Relaxed structures: Fm-3m NaBr(100) on R-3m RbDyO2(0001)

6 cells of NaBr(100) on 10 of RbDyO2(0001), with [03-1] along [5-1-40]; the film is strained by +1.9% and −1.9% in the plane and +0.3% along its normal. The learned potential PET-MAD placed the film on the substrate, for up to three pairs of terminations. DFT then relaxed up to 6 Å on each side of the interface, with the rest of the substrate held and the rest of the film rigid, and the same atoms of each slab alone.

The interface (42 Br, 30 Dy, 42 Na, 60 O and 30 Rb atoms), relaxed in r2SCAN+rVV10:
204
Lattice="-1.7332 -9.0061 0 10.3993 -6.0041 0 0 0 53.76" pbc="T T F"
Rb 1.603 -9.084 6.585
Rb 8.536 -9.084 6.585
Rb -0.13 -6.082 6.585
Rb 6.803 -6.082 6.585
Rb 5.07 -3.079 6.585
O 3.398 -10.044 8.421
O 1.665 -7.042 8.421
O 8.597 -7.042 8.421
O -0.069 -4.04 8.421
O 6.864 -4.04 8.421
O 8.707 -12.982 8.531
O 0.041 -9.98 8.531
O 6.974 -9.98 8.531
O 5.24 -6.978 8.531
O 3.507 -3.976 8.531
Dy 6.939 -14.003 9.515
Dy 5.206 -11.001 9.515
Dy 3.473 -7.999 9.515
Dy 1.74 -4.997 9.515
Dy 0.006 -1.995 9.515
Dy 8.65 -11.014 9.662
Dy -0.016 -8.012 9.662
Dy 6.917 -8.012 9.662
Dy 5.184 -5.01 9.662
Dy 3.45 -2.008 9.662
O 6.893 -12.029 10.731
O 5.16 -9.027 10.731
O 3.427 -6.024 10.731
O 10.36 -6.025 10.731
O 1.694 -3.022 10.731
O 3.487 -11.993 10.783
O 1.754 -8.991 10.783
O 8.687 -8.991 10.783
O 0.02 -5.989 10.783
O 6.953 -5.989 10.783
Rb 8.666 -13.009 12.83
Rb 3.466 -10.007 12.83
Rb 6.933 -10.007 12.83
Rb 1.733 -7.005 12.83
Rb 5.2 -7.005 12.83
Rb 8.666 -7.005 12.83
Rb 0 -4.003 12.83
Rb 3.466 -4.003 12.83
Rb 6.933 -4.003 12.83
Rb 1.733 -1.001 12.83
O 5.2 -11.007 14.923
O 8.666 -11.007 14.923
O 0 -8.005 14.923
O 3.466 -8.005 14.923
O 6.933 -8.005 14.923
O 1.733 -5.003 14.923
O 5.2 -5.003 14.923
O 8.666 -5.003 14.923
O 0 -2.001 14.923
O 3.466 -2.001 14.923
Dy 6.933 -12.008 16.068
Dy 1.733 -9.006 16.068
Dy 5.2 -9.006 16.068
Dy 8.666 -9.006 16.068
Dy 0 -6.004 16.068
Dy 3.466 -6.004 16.068
Dy 6.933 -6.004 16.068
Dy 1.733 -3.002 16.068
Dy 5.2 -3.002 16.068
Dy 0 0 16.068
O 8.666 -13.009 17.212
O 3.466 -10.007 17.212
O 6.933 -10.007 17.212
O 1.733 -7.005 17.212
O 5.2 -7.005 17.212
O 8.666 -7.005 17.212
O 0 -4.003 17.212
O 3.466 -4.003 17.212
O 6.933 -4.003 17.212
O 1.733 -1.001 17.212
Rb 5.2 -11.007 19.306
Rb 8.666 -11.007 19.306
Rb 0 -8.005 19.306
Rb 3.466 -8.005 19.306
Rb 6.933 -8.005 19.306
Rb 1.733 -5.003 19.306
Rb 5.2 -5.003 19.306
Rb 8.666 -5.003 19.306
Rb 0 -2.001 19.306
Rb 3.466 -2.001 19.306
O 6.974 -11.987 21.435
O -1.693 -8.986 21.432
O 1.704 -9.026 21.374
O 5.242 -8.985 21.438
O 8.637 -9.026 21.375
O -0.029 -6.024 21.374
O 3.508 -5.983 21.436
O 6.904 -6.024 21.376
O 1.774 -2.983 21.433
O 5.17 -3.022 21.375
Dy 5.212 -13.003 22.471
Dy 3.48 -10.002 22.474
Dy 1.748 -7.001 22.473
Dy 8.678 -7.001 22.469
Dy 0.013 -4 22.471
Dy 8.654 -13.019 22.624
Dy 6.92 -10.017 22.631
Dy 5.187 -7.015 22.632
Dy 3.453 -4.013 22.628
Dy 1.721 -1.011 22.624
O 5.15 -11.04 23.618
O 3.417 -8.036 23.616
O 1.683 -5.035 23.619
O 8.619 -5.035 23.617
O -0.048 -2.033 23.619
O 1.806 -10.969 23.738
O 8.741 -10.969 23.739
O 0.072 -7.968 23.736
O 7.011 -7.965 23.743
O 5.275 -4.963 23.741
Rb 3.589 -11.95 25.507
Rb 1.847 -8.947 25.503
Rb 8.808 -8.929 25.507
Rb 0.117 -5.938 25.502
Rb 7.081 -5.932 25.505
Br 5.82 -12.017 29.226
Br 0.671 -8.955 29.215
Br 8.713 -7.007 29.174
Br -0.506 -4.971 29.184
Br 3.559 -3.958 29.245
Na 8.432 -13.496 29.262
Na 7.252 -9.514 29.334
Br 4.686 -7.989 29.27
Na 0.96 -2.462 29.285
Na 3.262 -10.476 29.414
Na 2.129 -6.454 29.358
Na 6.116 -5.502 29.402
Br 8.448 -13.492 32.222
Na 5.855 -11.996 32.216
Na 0.645 -8.98 32.211
Na 4.695 -7.988 32.231
Na 8.743 -6.991 32.2
Na -0.507 -4.983 32.2
Na 3.537 -3.979 32.222
Br 0.937 -2.479 32.232
Br 3.25 -10.487 32.287
Br 7.297 -9.492 32.251
Br 2.092 -6.478 32.263
Br 6.143 -5.489 32.281
Na 8.453 -13.491 35.196
Br 5.854 -11.99 35.196
Na 3.254 -10.489 35.196
Na 7.298 -9.489 35.196
Br 0.654 -8.988 35.196
Br 4.698 -7.987 35.196
Br 8.742 -6.987 35.196
Na 2.098 -6.487 35.196
Na 6.142 -5.486 35.196
Br -0.502 -4.986 35.196
Br 3.543 -3.985 35.196
Na 0.943 -2.484 35.196
Br 8.453 -13.491 38.15
Na 5.854 -11.99 38.15
Br 3.254 -10.489 38.15
Br 7.298 -9.489 38.15
Na 0.654 -8.988 38.15
Na 4.698 -7.987 38.15
Na 8.742 -6.987 38.15
Br 2.098 -6.487 38.15
Br 6.142 -5.486 38.15
Na -0.502 -4.986 38.15
Na 3.543 -3.985 38.15
Br 0.943 -2.484 38.15
Na 8.453 -13.491 41.102
Br 5.854 -11.99 41.102
Na 3.254 -10.489 41.102
Na 7.298 -9.489 41.102
Br 0.654 -8.988 41.102
Br 4.698 -7.987 41.102
Br 8.742 -6.987 41.102
Na 2.098 -6.487 41.102
Na 6.142 -5.486 41.102
Br -0.502 -4.986 41.102
Br 3.543 -3.985 41.102
Na 0.943 -2.484 41.102
Br 8.455 -13.492 44.039
Br 3.255 -10.49 44.039
Br 7.3 -9.49 44.039
Br 2.1 -6.488 44.039
Br 6.144 -5.487 44.039
Br 0.944 -2.485 44.039
Na 5.865 -11.989 44.075
Na 0.665 -8.987 44.075
Na 4.709 -7.986 44.075
Na 8.754 -6.986 44.075
Na -0.49 -4.984 44.075
Na 3.554 -3.984 44.075
Na 8.46 -13.496 46.938
Na 3.26 -10.494 46.938
Na 7.304 -9.493 46.938
Na 2.105 -6.491 46.938
Na 6.149 -5.49 46.938
Na 0.949 -2.488 46.938
Br 5.858 -11.996 47.071
Br 0.659 -8.994 47.071
Br 4.703 -7.993 47.071
Br 8.747 -6.993 47.071
Br -0.497 -4.991 47.071
Br 3.547 -3.991 47.071

The strained slab of Fm-3m NaBr(100) alone (42 Br and 42 Na atoms), relaxed in r2SCAN+rVV10:
84
Lattice="-1.7332 -9.0061 0 10.3993 -6.0041 0 0 0 32" pbc="T T F"
Br 5.868 -12.004 7.085
Br 0.67 -9.004 7.086
Br 4.713 -8.001 7.086
Br 8.758 -7.002 7.085
Br -0.487 -5.002 7.084
Br 3.557 -4.001 7.087
Na 8.474 -13.51 7.214
Na 3.279 -10.506 7.223
Na 7.317 -9.504 7.217
Na 2.114 -6.501 7.218
Na 6.159 -5.501 7.22
Na 0.963 -2.5 7.217
Br 8.461 -13.502 10.112
Na 5.862 -12 10.076
Br 3.263 -10.501 10.112
Br 7.306 -9.499 10.112
Na 0.661 -8.998 10.075
Na 4.708 -7.996 10.073
Na 8.755 -6.999 10.079
Br 2.106 -6.498 10.113
Br 6.152 -5.497 10.113
Na -0.493 -4.997 10.075
Na 3.552 -3.995 10.074
Br 0.951 -2.496 10.112
Na 8.46 -13.498 13.041
Br 5.861 -11.997 13.041
Na 3.261 -10.496 13.041
Na 7.305 -9.495 13.041
Br 0.661 -8.995 13.041
Br 4.705 -7.994 13.041
Br 8.749 -6.994 13.041
Na 2.105 -6.493 13.041
Na 6.149 -5.493 13.041
Br -0.495 -4.992 13.041
Br 3.55 -3.992 13.041
Na 0.95 -2.491 13.041
Br 8.46 -13.498 15.994
Na 5.861 -11.997 15.994
Br 3.261 -10.496 15.994
Br 7.305 -9.495 15.994
Na 0.661 -8.995 15.994
Na 4.705 -7.994 15.994
Na 8.749 -6.994 15.994
Br 2.105 -6.493 15.994
Br 6.149 -5.493 15.994
Na -0.495 -4.992 15.994
Na 3.55 -3.992 15.994
Br 0.95 -2.491 15.994
Na 8.46 -13.498 18.947
Br 5.861 -11.997 18.947
Na 3.261 -10.496 18.947
Na 7.305 -9.495 18.947
Br 0.661 -8.995 18.947
Br 4.705 -7.994 18.947
Br 8.749 -6.994 18.947
Na 2.105 -6.493 18.947
Na 6.149 -5.493 18.947
Br -0.495 -4.992 18.947
Br 3.55 -3.992 18.947
Na 0.95 -2.491 18.947
Br 8.462 -13.499 21.884
Na 5.872 -11.996 21.919
Br 3.262 -10.497 21.884
Br 7.307 -9.497 21.884
Na 0.672 -8.994 21.919
Na 4.716 -7.993 21.919
Na 8.761 -6.993 21.919
Br 2.107 -6.495 21.884
Br 6.151 -5.494 21.884
Na -0.483 -4.991 21.919
Na 3.561 -3.991 21.919
Br 0.951 -2.492 21.884
Na 8.467 -13.503 24.783
Na 3.267 -10.501 24.783
Na 7.311 -9.5 24.783
Na 2.112 -6.498 24.783
Na 6.156 -5.497 24.783
Na 0.956 -2.495 24.783
Br 5.865 -12.003 24.916
Br 0.666 -9.001 24.916
Br 4.71 -8 24.916
Br 8.754 -7 24.916
Br -0.49 -4.998 24.916
Br 3.554 -3.998 24.916
